Relaxed structures: ZnO/Mg0.375Zn0.625O on Mg0.375Zn0.625O(0001)

Each layer is strained to the substrate's lattice, and an alloy is one quasirandom cell.

A superlattice of the two layers (Mg8O48Zn40), relaxed in r2SCAN:
96
Lattice="6.462 0 0 -3.231 5.5963 0 0 0 31.1606" pbc="T T T"
O 0 3.74 0.637
O 1.613 0.941 0.658
O 4.85 0.942 0.658
O 3.232 3.739 0.656
Zn 0 1.882 1.285
Zn 3.231 1.873 1.278
Zn -1.611 4.668 1.281
Zn 1.611 4.668 1.279
O -0.003 1.871 3.261
O 3.228 1.869 3.256
O -1.618 4.667 3.258
O 1.613 4.667 3.257
Zn 1.613 0.936 3.884
Zn 4.843 0.936 3.883
Zn -0.002 3.736 3.885
Zn 3.228 3.734 3.883
O 1.61 0.932 5.864
O 4.841 0.932 5.864
O -0.006 3.731 5.865
O 3.225 3.73 5.863
Zn -0.006 1.865 6.492
Zn 3.225 1.865 6.493
Zn -1.621 4.663 6.493
Zn 1.61 4.663 6.493
O -0.005 1.863 8.474
O 3.226 1.862 8.475
O -1.62 4.661 8.475
O 1.61 4.661 8.474
Zn 1.61 0.93 9.105
Zn 4.842 0.93 9.105
Zn -0.005 3.728 9.105
Zn 3.226 3.728 9.103
O 1.609 0.928 11.086
O 4.843 0.928 11.085
O -0.005 3.725 11.085
O 3.226 3.726 11.083
Zn -0.005 1.861 11.719
Zn 3.226 1.86 11.709
Zn -1.621 4.657 11.712
Zn 1.61 4.658 11.712
O -0.007 1.86 13.701
O 3.225 1.858 13.686
O -1.622 4.654 13.691
O 1.609 4.654 13.69
Zn 1.615 0.922 14.317
Zn 4.834 0.922 14.317
Zn -0.006 3.73 14.323
Zn 3.224 3.721 14.318
O 1.6 0.929 16.291
O 4.851 0.929 16.293
O -0.006 3.71 16.308
O 3.222 3.718 16.296
Zn 3.225 1.843 16.914
Mg -0.005 1.851 16.902
Zn -1.621 4.662 16.91
Zn 1.607 4.662 16.918
O -0.002 1.876 18.86
O 3.227 1.853 18.891
O -1.611 4.654 18.888
O 1.601 4.654 18.901
Zn 1.594 0.926 19.511
Zn 4.862 0.934 19.509
Mg -0.009 3.721 19.493
Zn 3.233 3.727 19.503
O 0.019 3.735 21.448
O 1.616 0.929 21.489
O 4.858 0.919 21.487
O 3.227 3.734 21.483
Zn -0.002 1.885 22.108
Zn 3.245 1.866 22.094
Zn -1.598 4.642 22.095
Mg 1.616 4.656 22.082
O 1.644 4.673 24.036
O 0.009 1.856 24.082
O 3.241 1.866 24.068
O -1.614 4.665 24.068
Mg 1.637 0.933 24.646
Mg 4.844 0.932 24.652
Zn 0.025 3.745 24.669
Mg 3.239 3.724 24.655
O 1.607 0.946 26.606
O 4.866 0.948 26.61
O 3.235 3.733 26.615
O 0.009 3.729 26.652
Mg 0.007 1.865 27.247
Zn 3.235 1.857 27.245
Zn -1.615 4.682 27.246
Zn 1.627 4.686 27.252
O 0.003 1.896 29.203
O 3.233 1.87 29.222
O -1.602 4.669 29.225
O 1.61 4.671 29.229
Zn 1.601 0.942 29.84
Zn 4.866 0.946 29.84
Mg 0.004 3.743 29.837
Zn 3.235 3.745 29.834

A superlattice of the two layers (Mg8O48Zn40), relaxed in r2SCAN:
96
Lattice="6.462 0 0 -3.231 5.5963 0 0 0 31.1606" pbc="T T T"
O 1.62 4.67 0.64
O 0.003 1.875 0.66
O 3.236 1.872 0.657
O -1.61 4.668 0.658
Zn 1.62 0.938 1.28
Zn 4.85 0.933 1.283
Zn 0.01 3.742 1.287
Zn 3.23 3.739 1.283
O 1.615 0.935 3.259
O 4.847 0.934 3.262
O 0.001 3.734 3.264
O 3.231 3.733 3.261
Zn 0 1.867 3.887
Zn 3.23 1.867 3.886
Zn -1.616 4.666 3.887
Zn 1.616 4.666 3.888
O -0.004 1.863 5.868
O 3.227 1.864 5.867
O -1.62 4.662 5.868
O 1.611 4.662 5.869
Zn 1.611 0.931 6.497
Zn 4.842 0.931 6.497
Zn -0.005 3.729 6.496
Zn 3.227 3.729 6.497
O 1.61 0.928 8.48
O 4.842 0.928 8.479
O -0.005 3.727 8.479
O 3.226 3.727 8.479
Zn -0.005 1.861 9.11
Zn 3.226 1.861 9.108
Zn -1.62 4.658 9.11
Zn 1.61 4.659 9.11
O -0.007 1.86 11.091
O 3.225 1.858 11.088
O -1.621 4.655 11.091
O 1.608 4.656 11.091
Zn 1.609 0.925 11.714
Zn 4.84 0.925 11.717
Zn -0.006 3.724 11.723
Zn 3.224 3.723 11.718
O 1.61 0.923 13.691
O 4.839 0.922 13.695
O -0.005 3.722 13.706
O 3.223 3.719 13.697
Zn -0.006 1.849 14.323
Zn 3.224 1.853 14.323
Zn -1.628 4.658 14.321
Zn 1.614 4.657 14.329
O -0.005 1.867 16.296
O 3.223 1.85 16.301
O -1.614 4.648 16.298
O 1.599 4.647 16.311
Zn 1.599 0.916 16.923
Zn 4.851 0.924 16.92
Mg -0.012 3.719 16.904
Zn 3.23 3.723 16.916
O 1.612 0.926 18.902
O 4.853 0.915 18.899
O 0.014 3.733 18.86
O 3.222 3.732 18.897
Zn -0.006 1.883 19.519
Zn 3.241 1.864 19.508
Zn -1.603 4.639 19.51
Mg 1.611 4.654 19.497
O 0.005 1.856 21.495
O 3.238 1.865 21.481
O -1.618 4.663 21.482
O 1.64 4.672 21.452
Mg 1.633 0.932 22.055
Mg 4.84 0.931 22.065
Zn 0.022 3.745 22.084
Mg 3.234 3.722 22.069
O 1.604 0.946 24.015
O 4.863 0.947 24.024
O 3.231 3.733 24.029
O 0.008 3.729 24.067
Mg 0.005 1.865 24.655
Zn 3.231 1.855 24.654
Zn -1.618 4.683 24.654
Zn 1.625 4.686 24.67
O 0.003 1.894 26.61
O 3.232 1.868 26.63
O -1.605 4.669 26.631
O 1.608 4.669 26.649
Zn 1.6 0.941 27.249
Zn 4.866 0.95 27.25
Mg -0.003 3.739 27.244
Zn 3.239 3.741 27.243
O 1.619 0.942 29.225
O 4.858 0.932 29.228
O 3.228 3.746 29.225
O 0.024 3.752 29.203
Zn 0.001 1.892 29.843
Zn 3.245 1.878 29.834
Zn -1.601 4.659 29.838
Mg 1.624 4.674 29.838
